Relaxed crystal structures

Hf5N6 (P-3m1), relaxed in r2SCAN:
{"group": "P-3m1", "cell": {"a": 3.324, "c": 13.672}, "sites": [["Hf", "1a", 0, 0, 0], ["N", "2d", "1/3", "2/3", 0.0957], ["Hf", "2d", "2/3", "1/3", 0.1869], ["N", "2c", 0, 0, 0.2711], ["Hf", "2d", "1/3", "2/3", 0.3943], ["N", "2d", "2/3", "1/3", 0.4361]]}

Sc5Hf6N12 (P-3m1), relaxed in r2SCAN:
{"group": "P-3m1", "cell": {"a": 3.252, "c": 29.461}, "sites": [["Sc", "1a", 0, 0, 0], ["N", "2d", "1/3", "2/3", 0.0449], ["Hf", "2d", "2/3", "1/3", 0.0877], ["N", "2c", 0, 0, 0.1303], ["Sc", "2d", "1/3", "2/3", 0.175], ["N", "2d", "2/3", "1/3", 0.2204], ["Hf", "2c", 0, 0, 0.2635], ["N", "2d", "1/3", "2/3", 0.3035], ["Sc", "2d", "2/3", "1/3", 0.3561], ["N", "2c", 0, 0, 0.3906], ["Hf", "2d", "1/3", "2/3", 0.4479], ["N", "2d", "2/3", "1/3", 0.4692]]}

Hf22N23 (P-3m1), relaxed in r2SCAN:
{"group": "P-3m1", "cell": {"a": 3.189, "c": 61.415}, "sites": [["N", "1a", 0, 0, 0], ["Hf", "2d", "1/3", "2/3", 0.0205], ["N", "2d", "2/3", "1/3", 0.044], ["Hf", "2d", "1/3", "2/3", 0.0675], ["N", "2c", 0, 0, 0.088], ["Hf", "2d", "2/3", "1/3", 0.1086], ["N", "2d", "1/3", "2/3", 0.1321], ["Hf", "2d", "2/3", "1/3", 0.1555], ["N", "2c", 0, 0, 0.1761], ["Hf", "2d", "1/3", "2/3", 0.1966], ["N", "2d", "2/3", "1/3", 0.2201], ["Hf", "2d", "1/3", "2/3", 0.2436], ["N", "2c", 0, 0, 0.2641], ["Hf", "2d", "2/3", "1/3", 0.2847], ["N", "2d", "1/3", "2/3", 0.3081], ["Hf", "2d", "2/3", "1/3", 0.3316], ["N", "2c", 0, 0, 0.3522], ["Hf", "2d", "1/3", "2/3", 0.3727], ["N", "2d", "2/3", "1/3", 0.3966], ["Hf", "2d", "1/3", "2/3", 0.4192], ["N", "2c", 0, 0, 0.4383], ["Hf", "2d", "2/3", "1/3", 0.4655], ["N", "2d", "1/3", "2/3", 0.4779]]}

Sc3Hf4N8 (R-3m), relaxed in r2SCAN:
{"group": "R-3m", "cell": {"a": 3.291, "c": 56.82}, "sites": [["Sc", "3a", 0, 0, 0], ["N", "6c", 0, 0, 0.3099], ["Hf", "6c", 0, 0, 0.3788], ["N", "6c", 0, 0, 0.066], ["Sc", "6c", 0, 0, 0.24], ["N", "6c", 0, 0, 0.4442], ["Hf", "6c", 0, 0, 0.1406], ["N", "6c", 0, 0, 0.1823]]}

Sc14Hf15N30 (P-3m1), relaxed in r2SCAN:
{"group": "P-3m1", "cell": {"a": 3.202, "c": 77.496}, "sites": [["Hf", "1a", 0, 0, 0], ["N", "2d", "1/3", "2/3", 0.0164], ["Sc", "2d", "2/3", "1/3", 0.0335], ["N", "2c", 0, 0, 0.0507], ["Hf", "2d", "1/3", "2/3", 0.0671], ["N", "2d", "2/3", "1/3", 0.0835], ["Sc", "2c", 0, 0, 0.1006], ["N", "2d", "1/3", "2/3", 0.1178], ["Hf", "2d", "2/3", "1/3", 0.1342], ["N", "2c", 0, 0, 0.1506], ["Sc", "2d", "1/3", "2/3", 0.1677], ["N", "2d", "2/3", "1/3", 0.1848], ["Hf", "2c", 0, 0, 0.2012], ["N", "2d", "1/3", "2/3", 0.2177], ["Sc", "2d", "2/3", "1/3", 0.2347], ["N", "2c", 0, 0, 0.2519], ["Hf", "2d", "1/3", "2/3", 0.2683], ["N", "2d", "2/3", "1/3", 0.2847], ["Sc", "2c", 0, 0, 0.3018], ["N", "2d", "1/3", "2/3", 0.319], ["Hf", "2d", "2/3", "1/3", 0.3354], ["N", "2c", 0, 0, 0.3518], ["Sc", "2d", "1/3", "2/3", 0.3688], ["N", "2d", "2/3", "1/3", 0.3862], ["Hf", "2c", 0, 0, 0.4027], ["N", "2d", "1/3", "2/3", 0.4181], ["Sc", "2d", "2/3", "1/3", 0.4381], ["N", "2c", 0, 0, 0.4515], ["Hf", "2d", "1/3", "2/3", 0.473], ["N", "2d", "2/3", "1/3", 0.4827]]}
